Relaxed structures: amorphous SiO2/HfO2 with an oxide layer of 75% Mo and 25% Y

Each slab has the added oxide between SiO2 below and HfO2 above. Learned potentials melted, quenched and relaxed it. DFT then relaxed only its middle, for up to 12 steps.

A slab (Hf24Mo6O117Si24Y2), relaxed in r2SCAN:
173
Lattice="10.5 0 0 0 10.5 0 0 0 31" pbc="T T F"
O 2.17 0.05 5.508
O 4.675 0.869 5.534
O 9.89 1.242 5.468
O 7.197 1.579 5.711
O 4.207 8.718 5.87
O 5.341 3.475 5.989
Si 3.661 10.243 6.138
Si 0.76 0.581 6.161
O 4.379 6.017 6.248
Si 5.706 1.906 6.253
O 2.787 3.875 6.35
Si 8.631 1.666 6.461
Si 4.265 4.461 6.703
Si 4.683 7.5 6.86
O 0.191 9.733 6.868
O 0.354 4.46 7.019
O 1.183 1.843 7.086
O 8.65 3.185 7.05
O 6.298 7.531 7.122
Si 1.56 3.396 7.298
O 8.454 5.859 7.425
O 8.646 0.603 7.703
Si 9.352 4.511 7.654
O 3.704 10.429 7.764
O 5.608 1.663 7.871
Si 7.62 7.162 8.009
O 8.622 8.437 8.006
Si 9.533 9.768 8.01
O 3.813 7.754 8.216
O 4.452 4.374 8.327
Si 4.726 0.668 8.794
O 2.054 3.38 8.843
O 9.582 4.357 9.25
Si 3.258 4.291 9.432
O 2.58 5.761 9.484
O 7.117 6.837 9.503
O 5.601 10.006 9.523
O 10.217 10.019 9.457
Si 3.308 7.189 9.619
O 3.803 1.362 9.922
O 10.469 6.687 10.283
O 2.206 8.167 10.282
O 4.59 6.938 10.543
Si 10.101 5.125 10.586
O 3.941 3.861 10.813
Si 6.17 6.934 10.809
Si 0.063 10.382 10.997
O 1.579 0.49 11.137
Si 5.748 9.839 11.145
Si 0.964 7.617 11.19
Si 3.159 0.783 11.304
O 7.686 2.994 11.333
O 0.859 4.412 11.338
O 6.392 8.393 11.518
O 6.783 0.488 11.552
O 9.406 0.886 11.575
O 6.457 5.584 11.641
O 0.162 8.922 11.749
O 4.219 10.091 11.746
O 8.954 5.235 11.768
Si 7.95 1.503 12.01
Si 7.536 4.45 12.074
Si 3.915 3.441 12.376
O 1.55 6.692 12.385
O 3.313 1.91 12.477
Si 1.444 5.081 12.747
O 5.406 3.459 12.999
O 2.91 4.474 13.094
O 7.641 1.75 13.583
O 7.552 4.259 13.698
O 0.435 4.849 13.936
Si 6.45 2.76 14.147
O 9.885 10.42 14.11
Y 9.177 5.838 14.422
O 5.279 9.376 14.422
O 2.183 9.863 14.41
O 7.39 7.255 14.497
O 5.295 1.703 14.69
O 10.423 7.718 14.654
Mo 0.469 9.398 14.901
Hf 3.927 0.36 14.97
Mo 6.454 8.432 15.439
O 6.883 3.155 15.79
O 2.666 1.929 15.961
O 7.657 9.488 16.259
O 9.107 4.72 16.4
O 5.593 7.589 16.65
O 0.246 9.737 16.651
O 4.161 10.172 16.764
Mo 8.187 3.36 16.985
O 9.188 1.929 17.111
Mo 2.775 2.415 17.663
Y 8.997 10.219 17.792
O 4.412 2.795 17.863
O 1.771 3.835 18.128
O 2.221 0.73 18.439
O 2.139 8.091 18.375
Hf 3.498 9.462 18.438
O 7.536 3.795 18.592
O 7.185 0.884 18.65
O 7.42 8.387 18.823
O 4.741 0.323 19.791
O 4.878 8.499 19.784
O 10.049 9.954 19.856
O 0.214 6.032 20.04
O 2.756 5.991 20.046
O 0.214 2.603 20.113
O 2.778 2.57 20.094
O 5.508 6.124 20.093
O 7.897 6.198 20.053
Mo 6.412 0.896 20.197
Hf 1.583 7.626 20.234
Mo 6.684 7.768 20.242
O 5.776 2.677 20.323
Hf 1.579 4.325 20.27
Hf 6.721 4.527 20.353
O 2.413 9.59 20.359
Hf 1.503 0.924 20.453
O 7.041 9.716 20.845
O 8.101 1.293 21.265
Hf 9.396 6.168 21.53
O 8.263 4.275 21.581
Hf 4.082 6.104 21.626
Hf 4.079 9.546 21.631
Hf 9.114 9.725 21.579
Hf 4.11 2.577 21.665
Hf 9.5 2.67 21.672
O 8.127 7.862 21.657
O 2.972 4.317 21.848
O 2.907 0.899 21.949
O 2.93 7.774 21.863
O 0.112 7.959 21.901
O 0.271 4.403 22.047
O 0.112 0.827 22.08
O 5.447 0.853 22.126
O 5.504 4.446 22.077
O 5.495 7.872 22.085
O 4.317 2.631 23.732
O 9.568 2.624 23.728
O 4.31 6.14 23.736
O 9.562 6.134 23.729
O 4.308 9.637 23.733
O 9.558 9.635 23.726
O 1.595 2.632 23.92
O 6.845 2.632 23.92
O 1.588 6.134 23.927
O 6.837 6.135 23.93
O 1.586 9.635 23.927
O 6.836 9.633 23.928
Hf 0.474 0.884 24.212
Hf 5.724 0.884 24.215
Hf 0.479 4.38 24.211
Hf 5.728 4.381 24.217
Hf 0.473 7.885 24.213
Hf 5.721 7.886 24.221
Hf 3.061 2.632 25.314
Hf 8.312 2.629 25.311
Hf 3.059 6.134 25.318
Hf 8.312 6.132 25.314
Hf 3.057 9.635 25.317
Hf 8.309 9.633 25.313
O 1.909 0.887 25.742
O 4.352 0.885 25.69
O 7.162 0.885 25.741
O 9.602 0.879 25.686
O 1.915 4.381 25.741
O 4.356 4.383 25.686
O 7.167 4.38 25.741
O 9.607 4.378 25.679
O 1.91 7.885 25.74
O 4.35 7.889 25.693
O 7.162 7.883 25.744
O 9.602 7.884 25.684

A slab (Hf24Mo6O117Si24Y2), relaxed in r2SCAN:
173
Lattice="10.5 0 0 0 10.5 0 0 0 31" pbc="T T F"
O 2.688 8.373 5.458
O 5.634 8.903 5.498
O 8.114 7.74 5.556
O 8.917 5.226 5.791
O 0.233 7.231 5.78
O 9.83 2.774 6.003
O 2.514 5.866 6.128
O 7.098 3.295 6.207
Si 9.237 6.753 6.218
Si 4.132 8.754 6.16
O 1.936 1.716 6.279
Si 1.753 7.309 6.306
Si 7.04 8.724 6.302
O 4.945 4.82 6.449
O 4.581 2.198 6.468
Si 8.638 3.799 6.504
O 7.721 10.191 6.521
Si 0.407 1.832 6.83
O 3.812 10.216 6.768
O 10.269 0.332 6.875
Si 5.612 3.394 6.872
Si 3.354 1.25 6.98
Si 3.883 5.871 7.023
O 4.424 7.41 7.048
Si 8.854 0.055 7.634
O 9.16 6.843 7.841
O 6.888 8.104 7.824
O 1.863 7.658 7.925
O 8.757 3.938 8.131
O 0.353 2.418 8.368
O 3.043 1.366 8.548
O 8.46 1.379 8.484
O 5.71 3.415 8.476
O 3.432 5.638 8.579
Si 8.254 7.881 8.696
O 9.001 9.326 8.678
Si 9.342 2.672 8.962
Si 2.546 6.866 9.203
Si 3.601 1.531 10.049
Si 5.532 3.674 10.055
O 1.305 6.273 10.144
O 7.853 7.267 10.098
O 3.427 7.785 10.214
O 4.071 3.055 10.357
O 4.861 0.557 10.525
O 9.406 2.88 10.523
O 5.574 5.18 10.644
O 6.77 2.954 10.823
O 2.693 1.025 11.331
Si 8.175 2.767 11.565
Si 0.772 6.458 11.682
Si 8.166 7.4 11.669
O 9.765 7.102 11.813
Si 3.47 7.815 11.857
Si 4.088 0.379 11.999
O 8.141 1.226 12.073
O 7.928 8.974 12.054
Si 5.663 5.6 12.222
O 1.945 7.412 12.345
O 3.982 9.289 12.349
O 10.33 10.199 12.343
O 7.101 6.415 12.43
O 0.569 5.043 12.494
O 4.482 6.694 12.463
O 8.546 3.962 12.603
Si 8.686 10.299 12.574
O 4.748 1.442 13.066
O 5.406 4.229 13.128
Si 9.892 4.411 13.452
Si 5.377 2.732 13.904
O 2.085 10.246 13.902
Mo 0.45 9.919 14.112
O 8.739 10.354 14.179
O 10.212 3.156 14.365
O 0.195 8.144 14.383
O 6.841 2.416 14.452
O 9.504 5.721 14.473
Y 8.711 1.821 15.209
O 4.444 2.812 15.287
O 0.174 0.275 15.682
Mo 10.289 6.823 15.755
O 1.534 6.878 16.167
O 5.286 10.485 16.508
O 9.418 7.979 16.669
O 8.08 0.342 16.971
Mo 4.709 2.74 17.141
O 10.014 5.424 17.091
O 8.778 2.964 17.198
O 4.076 7.383 17.265
O 4.764 4.358 17.572
Mo 6.468 10.464 17.716
Y 10.174 10.305 17.817
Mo 2.527 7.168 17.863
O 3.369 2.067 17.974
O 6.224 1.974 18.064
O 0.629 1.624 18.205
Mo 9.074 4.329 18.202
O 1.554 8.714 18.196
O 6.76 8.786 18.203
O 7.569 5.221 18.319
O 2.103 5.482 18.267
O 10.407 4.184 19.54
O 5.653 0.085 19.685
Hf 1.612 1.695 19.835
O 8.129 0.126 19.903
O 2.922 7.195 19.905
O 0.253 10.305 19.945
O 2.801 0.024 20.047
O 8.134 3.445 19.953
O 5.628 7.023 20.029
O 5.591 3.61 20.111
O 0.407 7.079 20.089
O 2.561 3.53 20.19
O 8.118 7.093 20.172
Hf 6.75 1.867 20.286
Hf 1.553 5.353 20.311
Hf 6.824 8.728 20.311
Hf 6.736 5.353 20.373
Hf 1.524 8.809 20.434
O 0.11 1.929 21.296
Hf 4.155 0.099 21.537
Hf 9.425 0.089 21.502
Hf 4.116 3.533 21.549
Hf 9.456 3.571 21.534
Hf 4.249 7.079 21.549
Hf 9.513 7.066 21.583
O 5.361 1.742 21.721
O 5.338 8.884 21.701
O 0.122 5.236 21.821
O 5.303 5.333 21.858
O 2.819 5.422 21.937
O 0.086 8.833 21.901
O 2.877 1.772 22.023
O 8.081 1.824 21.971
O 8.047 5.245 21.965
O 2.835 8.784 22.013
O 8.068 8.918 21.972
O 3.971 0.069 23.662
O 9.221 0.07 23.661
O 3.966 3.578 23.659
O 9.218 3.571 23.662
O 3.973 7.071 23.66
O 9.221 7.073 23.659
O 1.445 0.072 23.857
O 6.695 0.071 23.853
O 1.442 3.571 23.857
O 6.692 3.572 23.856
O 1.448 7.074 23.851
O 6.697 7.073 23.858
Hf 2.558 1.822 24.146
Hf 7.809 1.822 24.145
Hf 2.56 5.323 24.143
Hf 7.809 5.322 24.145
Hf 2.564 8.823 24.145
Hf 7.813 8.822 24.146
Hf 5.229 0.07 25.243
Hf 10.476 0.07 25.245
Hf 5.221 3.572 25.243
Hf 10.472 3.571 25.245
Hf 5.226 7.072 25.245
Hf 10.479 7.072 25.241
O 3.932 1.828 25.614
O 9.181 1.823 25.618
O 3.929 5.325 25.62
O 9.181 5.325 25.616
O 3.937 8.821 25.619
O 9.187 8.823 25.619
O 1.121 1.821 25.672
O 6.372 1.82 25.668
O 1.122 5.322 25.666
O 6.371 5.321 25.67
O 1.128 8.82 25.668
O 6.378 8.823 25.671

A slab (Hf24Mo6O117Si24Y2), relaxed in r2SCAN:
173
Lattice="10.5 0 0 0 10.5 0 0 0 31" pbc="T T F"
O 8.064 9.692 5.441
O 6.904 7.275 5.682
O 8.141 2.042 5.882
O 1.143 9.414 5.946
O 1.685 6.778 5.952
O 9.667 7.594 5.957
O 4.306 6.373 6.079
Si 8.178 8.204 6.146
O 1.596 1.596 6.26
O 2.412 4.269 6.32
Si 8.206 0.493 6.436
Si 0.683 7.931 6.48
O 10.346 3.455 6.635
Si 2.838 5.842 6.606
Si 5.647 7.048 6.735
Si 0.858 0.258 6.828
Si 1.409 3.101 6.893
O 9.749 0.4 6.95
Si 8.802 3.103 6.959
O 8.108 4.556 7.134
O 6.993 0.261 7.531
O 5.395 8.51 7.464
O 7.948 8.412 7.767
O 6.148 6.028 7.883
O 0.767 7.976 8.11
O 2.857 6.079 8.2
Si 6.639 9.309 8.199
O 8.52 2.298 8.356
O 1.36 10.481 8.351
O 1.627 2.932 8.48
Si 7.375 5.182 8.451
Si 0.899 9.18 9.201
O 6.852 3.969 9.385
O 8.295 6.02 9.505
Si 7.76 2.641 9.69
Si 3.333 5.762 9.768
O 9.873 9.447 9.786
O 6.291 9.473 9.752
Si 2.133 3.102 10.018
O 4.742 5.103 10.074
O 6.693 1.542 10.204
O 2.223 4.705 10.289
O 3.468 2.325 10.364
O 1.814 9.111 10.489
O 8.929 2.881 10.706
O 3.303 7.051 10.787
Si 6.572 0.067 10.912
Si 8.852 6.067 11.045
O 0.959 2.709 11.106
O 10.205 5.15 11.082
Y 5.102 3.368 11.221
Si 9.294 9.207 11.274
Si 10.165 3.562 11.47
O 9.05 7.617 11.469
O 7.961 10.086 11.596
O 5.316 0.278 11.894
Si 1.513 9.39 12.059
O 7.913 5.372 12.18
O 10.451 9.737 12.314
Si 3.308 7.389 12.363
O 6.84 3.037 12.525
O 2.605 10.497 12.505
O 1.851 7.986 12.786
O 4.369 8.57 12.784
Si 4.167 10.184 12.899
O 9.589 3.416 12.996
Si 7.998 3.967 13.057
O 3.555 6.098 13.271
O 4.148 3.562 13.415
O 4.335 0.506 14.287
Si 4.093 4.987 14.259
O 1.745 2.29 14.582
O 7.867 4.216 14.653
O 5.563 5.383 14.819
Hf 3.78 2.264 14.969
O 0.004 4.609 15.125
Mo 0.313 2.981 15.42
Si 6.548 4.298 15.541
O 3.2 4.513 15.529
O 9.61 1.645 15.555
O 5.635 2.877 15.657
O 0.337 8.302 15.71
O 3.155 8.366 15.682
Y 9.756 10.107 16.49
Mo 1.813 8.207 16.675
O 7.453 9.706 16.849
O 1.544 10.227 16.856
O 3.426 2.338 17.081
O 1.016 3.131 17.136
O 6.852 4.43 17.1
O 1.91 6.425 17.095
O 7.469 1.762 17.634
Hf 2.538 4.606 17.555
Hf 5.597 3.022 17.816
Hf 1.878 1.274 18.06
Mo 6.953 0.202 18.188
O 4.438 4.625 18.213
O 9.367 8.326 18.19
O 10.294 0.81 18.312
O 5.217 0.895 18.334
O 4.443 8.105 18.439
O 1.433 8.319 18.761
O 8.241 0.077 19.508
O 2.63 0.196 19.494
O 2.229 4.856 19.516
Mo 10.335 8.078 19.601
O 1.033 2.318 19.729
O 6.258 3.24 19.743
O 8.932 2.685 19.806
O 6.087 9.602 19.816
O 6.14 6.408 19.9
O 3.816 2.644 20.049
O 10.492 6.359 19.997
Mo 9.951 1.307 20.13
Mo 4.902 7.877 20.051
Hf 4.591 4.611 20.327
Hf 4.508 0.702 20.417
O 0.012 9.825 20.439
O 3.699 6.652 20.663
O 8.607 8.051 20.974
O 3.858 9.178 20.997
Hf 1.739 5.938 21.242
Hf 2.184 2.816 21.419
Hf 7.493 3.007 21.353
O 8.503 4.678 21.439
Hf 7.5 6.338 21.438
Hf 7.488 9.791 21.39
Hf 1.916 9.883 21.366
O 8.659 1.075 21.645
O 6.057 0.981 21.736
O 1.169 7.957 21.691
O 0.687 1.171 21.799
O 3.284 4.483 21.837
O 3.193 1.014 21.898
O 0.743 4.361 21.887
O 6.004 4.579 21.864
O 6.162 8.086 21.86
O 1.928 2.783 23.488
O 7.184 2.78 23.496
O 1.933 6.279 23.487
O 7.184 6.273 23.492
O 1.928 9.776 23.487
O 7.178 9.782 23.494
O 4.654 2.779 23.681
O 9.904 2.783 23.692
O 4.656 6.279 23.689
O 9.905 6.283 23.684
O 4.652 9.782 23.689
O 9.898 9.779 23.679
Hf 0.514 1.029 23.967
Hf 5.769 1.031 23.979
Hf 0.519 4.533 23.973
Hf 5.771 4.528 23.975
Hf 0.518 8.033 23.969
Hf 5.766 8.03 23.975
Hf 3.181 2.779 25.071
Hf 8.432 2.78 25.082
Hf 3.18 6.278 25.075
Hf 8.434 6.279 25.077
Hf 3.178 9.779 25.074
Hf 8.432 9.778 25.076
O 1.881 1.029 25.44
O 1.883 4.534 25.45
O 1.885 8.031 25.444
O 7.137 8.029 25.446
O 4.323 1.034 25.5
O 7.135 1.033 25.455
O 9.576 1.025 25.495
O 4.325 4.525 25.494
O 7.135 4.529 25.453
O 9.578 4.534 25.5
O 4.326 8.028 25.5
O 9.579 8.032 25.497

A slab (Hf24Mo6O117Si24Y2), relaxed in r2SCAN:
173
Lattice="10.5 0 0 0 10.5 0 0 0 31" pbc="T T F"
O 3.106 8.949 5.465
O 0.48 10.253 5.494
O 5.95 8.423 5.617
O 4.925 0.256 5.946
Si 4.584 9.181 6.143
O 8.492 9.428 6.053
O 8.967 1.576 6.195
Si 1.683 9.349 6.188
O 7.892 6.78 6.291
Si 9.61 0.079 6.373
Si 7.364 8.308 6.461
O 0.907 7.991 6.582
O 6.48 2.259 6.709
O 8.209 4.13 6.885
O 10.202 5.732 7.004
Si 5.309 1.259 7.15
Si 8.014 2.541 7.117
Si 8.597 5.654 7.235
O 3.987 2.076 7.518
O 2.145 10.183 7.5
Si 0.682 6.831 7.66
O 4.511 8.769 7.737
O 10.131 0.107 7.93
O 2.105 6.207 8.032
O 7.072 8.589 8.044
O 5.833 0.377 8.413
Si 1.116 0.447 8.493
O 1.533 2.036 8.478
O 8.243 2.182 8.689
Si 3.064 2.583 8.716
Si 5.747 9.278 8.683
O 3.358 4.165 8.784
O 8.265 6.064 8.785
O 0.012 7.313 9.065
Si 2.675 5.5 9.351
Si 9.142 6.92 9.871
O 1.349 10.36 9.966
O 3.584 1.967 10.103
O 3.551 6.53 10.242
O 5.596 8.909 10.226
Si 8.396 2.096 10.28
O 1.493 4.933 10.34
O 8.723 8.299 10.601
O 9.066 3.486 10.747
O 9.47 1.013 10.81
O 6.993 1.785 11.044
O 9.151 5.931 11.152
O 2.042 8.405 11.507
Si 1.708 9.993 11.485
Si 3.382 1.968 11.693
Si 3.141 7.233 11.667
Si 9.25 4.545 11.927
Si 1.7 4.623 11.915
Si 5.7 8.796 11.85
O 2.876 0.473 12.044
O 2.403 3.197 12.153
Si 8.502 8.391 12.25
O 4.425 7.914 12.327
Si 9.604 0.558 12.375
Si 6.148 1.376 12.38
O 4.782 2.243 12.404
O 6.944 7.945 12.397
O 5.708 10.317 12.411
O 2.457 5.969 12.507
O 0.506 10.291 12.503
O 0.25 4.636 12.647
O 8.453 9.979 12.63
O 9.584 7.622 13.11
O 8.283 4.15 13.161
O 9.479 1.819 13.398
O 6.916 1.883 13.709
Si 8.264 2.738 14.027
Y 0.618 6.744 14.257
O 2.485 7.901 14.38
O 1.84 5.04 15.197
O 5.149 8.235 15.342
O 7.462 9.982 15.332
O 2.135 10.316 15.334
Mo 3.509 8.806 15.513
O 4.526 0.155 15.585
O 8.333 3.112 15.584
O 3.64 2.736 15.889
O 10.125 7.328 16.024
Mo 3.147 4.494 16.249
O 4.475 5.616 16.204
Mo 6.232 0.058 16.328
Mo 2.547 1.205 16.423
O 1.086 2.025 16.618
O 7.446 7.206 16.808
O 6.678 1.672 16.922
O 3.218 8.177 17.098
Mo 9.053 7.609 17.437
Mo 7.807 3.273 17.477
O 6.691 4.599 17.645
Y 5.407 7.229 17.738
O 6.126 9.521 17.768
O 2.94 0.436 17.924
O 9.408 3.824 17.922
O 2.629 4.538 17.886
O 9.467 9.284 17.94
O 9.702 6.443 18.558
O 7.472 2.65 19.165
O 7.529 7.933 19.39
O 4.756 5.832 19.513
O 4.582 8.419 19.538
O 1.21 8.6 19.648
O 1.07 0.58 19.745
O 4.547 3.248 19.68
O 1.182 3.351 19.711
O 8.109 0.185 19.816
O 4.684 0.418 19.837
Hf 10.094 4.683 19.831
O 1.309 5.84 19.809
Hf 10.004 9.788 19.905
Hf 6.249 4.394 20.022
O 8.069 5.239 20.003
Hf 6.339 9.62 20.04
Hf 2.878 9.792 19.99
Hf 2.875 4.429 20.07
O 9.637 3.008 21.034
Hf 8.034 6.97 21.139
Hf 8.062 1.721 21.199
Hf 1.032 1.949 21.205
Hf 4.601 1.859 21.23
Hf 4.597 7.131 21.223
Hf 1.11 7.237 21.203
O 9.713 8.257 21.188
O 2.844 2.997 21.526
O 6.403 2.987 21.458
O 2.905 8.313 21.458
O 6.321 8.263 21.548
O 2.828 0.494 21.637
O 6.23 5.711 21.649
O 9.942 5.786 21.622
O 6.366 0.465 21.693
O 9.864 0.528 21.674
O 3.002 5.737 21.664
O 1.102 1.647 23.328
O 4.603 1.647 23.331
O 8.103 1.648 23.331
O 1.104 6.899 23.337
O 4.603 6.895 23.334
O 8.106 6.899 23.334
O 1.106 4.372 23.526
O 4.605 4.368 23.528
O 8.106 4.372 23.531
O 1.106 9.62 23.529
O 4.606 9.618 23.526
O 8.104 9.62 23.528
Hf 2.857 0.233 23.811
Hf 6.356 0.235 23.814
Hf 9.854 0.235 23.812
Hf 2.856 5.485 23.816
Hf 6.356 5.484 23.816
Hf 9.856 5.487 23.819
Hf 1.105 2.897 24.914
Hf 4.604 2.896 24.917
Hf 8.105 2.897 24.917
Hf 1.104 8.149 24.922
Hf 4.605 8.147 24.918
Hf 8.104 8.148 24.918
O 2.855 1.601 25.282
O 6.356 1.601 25.288
O 9.855 1.602 25.284
O 2.855 4.043 25.341
O 6.354 4.042 25.343
O 9.858 4.042 25.341
O 2.857 6.852 25.29
O 6.355 6.852 25.287
O 9.854 6.853 25.292
O 2.856 9.294 25.342
O 6.353 9.293 25.342
O 9.854 9.295 25.341

A slab (Hf24Mo6O117Si24Y2), relaxed in r2SCAN:
173
Lattice="10.5 0 0 0 10.5 0 0 0 31" pbc="T T F"
O 5.563 3.87 5.499
O 8.309 4.967 5.513
O 2.836 3.386 5.733
O 0.028 6.51 5.772
O 0.514 9.245 5.888
O 0.252 3.848 5.996
O 1.137 1.319 6.191
Si 7.028 4.199 6.201
Si 9.777 5.136 6.235
O 6.629 0.207 6.393
O 9.182 0.542 6.412
O 7.637 2.713 6.409
Si 4.324 3.213 6.375
O 4.456 1.588 6.504
Si 1.472 2.885 6.469
Si 0.607 7.782 6.603
O 4.326 9.26 6.552
Si 0.201 0.11 6.724
Si 5.103 0.162 6.945
Si 7.81 1.194 6.909
O 2.194 7.564 6.921
O 6.644 5.121 7.496
Si 3.623 8.075 7.491
O 4.559 6.758 7.705
O 4.365 4.037 7.798
O 9.522 5.233 7.822
O 10.154 7.907 7.926
O 1.792 2.909 8.061
Si 5.218 5.362 8.264
O 0.399 10.289 8.345
O 7.838 1.337 8.511
O 5.194 0.178 8.553
O 3.38 8.829 8.917
Si 10.381 8.952 9.158
Si 9.406 4.809 9.356
Si 1.573 3.248 9.59
O 8.098 3.872 9.557
Si 4.488 9.762 9.7
Si 7.935 2.269 9.793
O 0.111 3.853 9.784
O 5.418 5.429 9.866
O 2.597 4.391 10.12
O 9.123 9.315 10.128
O 0.845 8.072 10.161
O 9.487 6.105 10.315
O 5.524 8.658 10.302
O 1.707 1.979 10.581
O 9.172 1.713 10.669
O 6.594 2.073 10.662
O 4.048 0.172 10.947
Si 0.127 6.961 11.135
Si 5.359 5.482 11.49
Si 2.448 4.921 11.652
O 1.199 5.937 11.767
Si 5.923 8.42 11.846
Si 8.925 9.129 11.759
O 3.84 5.607 12.021
O 6.107 4.173 12.123
O 6.035 6.823 12.102
O 7.377 9.002 12.097
Si 1.709 2.09 12.207
Si 6.425 2.57 12.196
O 9.762 7.815 12.212
Si 9.279 1.519 12.262
Si 4.191 0.381 12.613
O 2.254 3.597 12.602
O 9.348 10.449 12.584
O 2.627 0.925 12.806
O 5.277 1.623 12.776
O 0.189 2.09 12.782
O 4.905 9.303 12.83
O 7.972 2.39 12.89
O 1.73 7.958 13.615
O 0.173 4.549 14.206
O 4.21 0.359 14.46
O 6.258 3.66 14.745
Y 8.494 4.273 14.852
O 2.713 5.602 14.857
O 6.704 9.262 14.948
O 4.292 7.683 15.079
Mo 1.598 4.273 15.189
Mo 2.319 7.748 15.162
Mo 5.04 9.368 15.177
O 2.315 2.579 15.272
O 9.851 8.944 15.345
O 9.659 2.383 15.407
O 8.954 6.243 15.741
O 2.417 9.463 15.757
Hf 2.972 0.919 16.321
O 1.085 7.094 16.254
O 4.738 2.002 16.493
Mo 5.779 3.458 16.458
Mo 9.585 7.757 16.513
O 7.664 3.825 16.741
O 1.04 4.468 16.826
O 4.711 4.781 16.819
O 8.283 0.595 16.941
O 0.877 0.728 16.867
Mo 9.747 1.553 16.944
O 4.706 9.903 16.857
O 8.142 8.396 17.305
O 9.802 2.845 18.241
O 10.461 8.275 18.254
O 2.908 0.74 18.448
O 6.029 3.295 18.518
O 2.855 3.416 18.677
O 9.923 5.728 18.718
O 2.864 8.702 18.742
O 6.243 0.652 18.799
Y 8.005 4.637 18.803
O 2.818 5.937 18.782
O 6.202 5.909 18.822
O 6.182 8.662 18.78
Hf 7.84 9.891 18.795
O 9.806 0.35 18.89
Hf 1.2 4.679 18.972
Hf 1.143 9.766 19.001
Hf 4.508 4.684 19.089
Hf 4.575 9.808 19.097
O 8.256 8.404 20.148
Hf 6.282 2.033 20.243
Hf 2.813 2.051 20.193
Hf 9.871 7.164 20.202
Hf 9.75 1.869 20.276
O 0.926 3.133 20.297
O 8.085 3.062 20.293
Hf 2.834 7.309 20.294
Hf 6.374 7.269 20.259
O 4.554 3.191 20.547
O 1.026 8.438 20.529
O 1.185 0.619 20.621
O 4.561 8.412 20.602
O 8.006 0.581 20.682
O 4.457 0.653 20.664
O 1.107 5.872 20.696
O 4.52 5.905 20.738
O 8.102 5.956 20.714
O 2.804 1.781 22.357
O 6.309 1.778 22.357
O 9.807 1.782 22.358
O 2.813 7.031 22.371
O 6.312 7.03 22.371
O 9.814 7.035 22.377
O 2.808 4.504 22.562
O 6.311 4.503 22.559
O 9.81 4.508 22.565
O 6.31 9.749 22.555
O 2.812 9.751 22.554
O 9.811 9.754 22.563
Hf 1.062 0.37 22.839
Hf 4.561 0.368 22.837
Hf 8.059 0.367 22.841
Hf 1.061 5.622 22.858
Hf 4.56 5.619 22.851
Hf 8.06 5.622 22.856
Hf 2.807 3.029 23.945
Hf 6.308 3.029 23.944
Hf 9.807 3.029 23.947
Hf 2.814 8.285 23.952
Hf 6.311 8.283 23.953
Hf 9.813 8.286 23.959
O 1.056 1.734 24.314
O 4.559 1.736 24.309
O 8.057 1.735 24.314
O 1.068 6.989 24.334
O 4.564 6.988 24.326
O 8.061 6.988 24.331
O 1.058 4.176 24.38
O 4.558 4.177 24.375
O 8.057 4.176 24.378
O 1.065 9.432 24.373
O 4.562 9.433 24.373
O 8.059 9.431 24.375
